Relaxed crystal structures

Ce2Nd2O7 (Fd-3m), relaxed in r2SCAN:
{"group": "Fd-3m", "origin": 2, "cell": {"a": 11.076}, "sites": [["Ce", "16c", 0, 0, 0], ["Nd", "16d", 0.5, 0.5, 0.5], ["O", "8b", 0.375, 0.375, 0.375], ["O", "48f", 0.3472, 0.125, 0.125]]}

Ce2Nd2O7 (Cmcm), relaxed in r2SCAN:
{"group": "Cmcm", "cell": {"a": 7.738, "b": 11.099, "c": 7.811}, "sites": [["Ce", "4a", 0, 0, 0], ["Ce", "4b", 0, 0.5, 0], ["Nd", "8g", 0.2325, 0.2363, 0.25], ["O", "4c", 0, 0.1004, 0.25], ["O", "4c", 0, 0.3824, 0.25], ["O", "4c", 0, 0.6279, 0.25], ["O", "16h", 0.2278, 0.1215, 0.5238]]}

Ca2CeO4 (Pbam), relaxed in r2SCAN:
{"group": "Pbam", "cell": {"a": 5.81, "b": 9.91, "c": 3.518}, "sites": [["Ca", "4g", 0.0602, 0.3217, 0], ["Ce", "2b", 0, 0, 0.5], ["O", "4g", 0.2414, 0.0391, 0], ["O", "4h", 0.1549, 0.7969, 0.5]]}

SrCeO3 (R-3), relaxed in r2SCAN:
{"group": "R-3", "cell": {"a": 6.072, "c": 15.797}, "sites": [["Sr", "6c", 0, 0, 0.3654], ["Ce", "6c", 0, 0, 0.1477], ["O", "18f", 0.3038, 0.0318, 0.2424]]}

Ba6CeO8 (Fm-3m), relaxed in r2SCAN:
{"group": "Fm-3m", "cell": {"a": 10.917}, "sites": [["Ba", "24d", 0, 0.25, 0.25], ["Ce", "4a", 0, 0, 0], ["O", "8c", 0.25, 0.25, 0.25], ["O", "24e", 0.2093, 0, 0]]}

Cs2CeO3 (Cmc21), relaxed in r2SCAN:
{"group": "Cmc2_1", "cell": {"a": 11.564, "b": 7.685, "c": 6.499}, "sites": [["Cs", "8b", 0.1652, 0.1423, 0], ["Ce", "4a", 0, 0.408, 0.471], ["O", "4a", 0, 0.1473, 0.4188], ["O", "8b", 0.1205, 0.486, 0.7294]]}
